Relaxed surfaces of IrAlSi (F-43m)

Miller indices refer to the conventional cell with roughly a = 5.8 Å. A slab's termination, or an adsorbate's site, needn't be the most stable one. Unless it was free, the lattice is the bulk crystal's, which may come from another functional.

A (111) slab (3 Al, 3 Ir and 3 Si atoms), relaxed in RPBE with the first 5 atoms held:
9
Lattice="4.1135 0 0 -2.0568 3.5624 0 0 0 22.7167" pbc="T T F"
Al 2.057 1.187 6.112
Ir 0 0 6.808
Si 0 2.375 7.555
Al 0 0 9.269
Ir 0 2.375 10.108
Si 2.057 1.187 10.948
Al 0 2.375 12.604
Ir 2.057 1.187 13.437
Si 0 0 13.977

A (111) slab with CO added as an adsorbate (9 Al, 1 C, 9 Ir, 1 O and 9 Si atoms), relaxed in RPBE with the first 15 atoms held:
29
Lattice="0 7.1249 0 -6.1703 3.5624 0 0 0 22.7167" pbc="T T F"
Si 0 0 6.239
Si -2.057 3.562 6.239
Si -4.114 7.125 6.239
Ir -2.057 1.187 6.779
Ir -4.114 4.75 6.779
Ir 0 4.75 6.779
Al -4.114 2.375 7.613
Al 0 2.375 7.613
Al -2.057 5.937 7.613
Si -2.057 1.187 9.269
Si -4.114 4.75 9.269
Si 0 4.75 9.269
Ir -4.114 2.375 10.108
Ir 0 2.375 10.108
Ir -2.057 5.937 10.108
Al 0 0 10.822
Al -2.057 3.563 10.822
Al -4.114 7.125 11.12
Si -6.127 5.962 12.626
Si -2.101 5.962 12.626
Si -4.114 9.449 12.626
Ir 0 -0.001 13.271
Ir -2.057 3.562 13.271
Ir -4.114 7.124 13.86
Al -1.988 1.227 14.005
Al -4.114 4.669 14.006
Al -0.069 4.789 14.005
C -4.114 7.124 15.759
O -4.114 7.123 16.929

A (111) slab with CO added as an adsorbate (9 Al, 1 C, 9 Ir, 1 O and 9 Si atoms), relaxed in RPBE with the first 15 atoms held:
29
Lattice="0 7.1249 0 -6.1703 3.5624 0 0 0 22.7167" pbc="T T F"
Al -2.057 1.187 6.112
Al -4.114 4.75 6.112
Al 0 4.75 6.112
Ir 0 0 6.808
Ir -2.057 3.562 6.808
Ir -4.114 7.125 6.808
Si -4.114 2.375 7.555
Si 0 2.375 7.555
Si -2.057 5.937 7.555
Al 0 0 9.269
Al -2.057 3.562 9.269
Al -4.114 7.125 9.269
Ir -4.114 2.375 10.108
Ir 0 2.375 10.108
Ir -2.057 5.937 10.108
Si -2.057 1.187 10.917
Si 0 4.75 10.917
Si -4.114 4.75 10.967
Al -4.114 2.469 12.601
Al -6.089 5.89 12.601
Al -2.138 5.89 12.601
Ir -2.057 1.187 13.386
Ir 0 4.75 13.386
Si -1.969 3.512 13.941
Ir -4.114 4.75 13.859
Si -0.087 7.074 13.941
Si -4.113 7.225 13.941
C -4.114 4.749 15.762
O -4.114 4.748 16.923

A (111) slab (9 Al, 9 Ir and 9 Si atoms), relaxed in RPBE with the first 15 atoms held:
27
Lattice="0 7.1249 0 -6.1703 3.5624 0 0 0 22.7167" pbc="T T F"
Si 0 0 6.239
Si -2.057 3.562 6.239
Si -4.114 7.125 6.239
Ir -2.057 1.187 6.779
Ir -4.114 4.75 6.779
Ir 0 4.75 6.779
Al -4.114 2.375 7.613
Al 0 2.375 7.613
Al -2.057 5.937 7.613
Si -2.057 1.187 9.269
Si -4.114 4.75 9.269
Si 0 4.75 9.269
Ir -4.114 2.375 10.108
Ir 0 2.375 10.108
Ir -2.057 5.937 10.108
Al 0 0 10.898
Al -2.057 3.562 10.898
Al -4.114 7.125 10.902
Si 0.001 2.375 12.643
Si -2.057 5.938 12.643
Si -4.114 9.499 12.643
Ir 0 0 13.368
Ir -2.057 3.562 13.368
Ir -4.114 7.125 13.372
Al -2.056 1.188 14.066
Al -4.114 4.749 14.066
Al -0.001 4.75 14.066
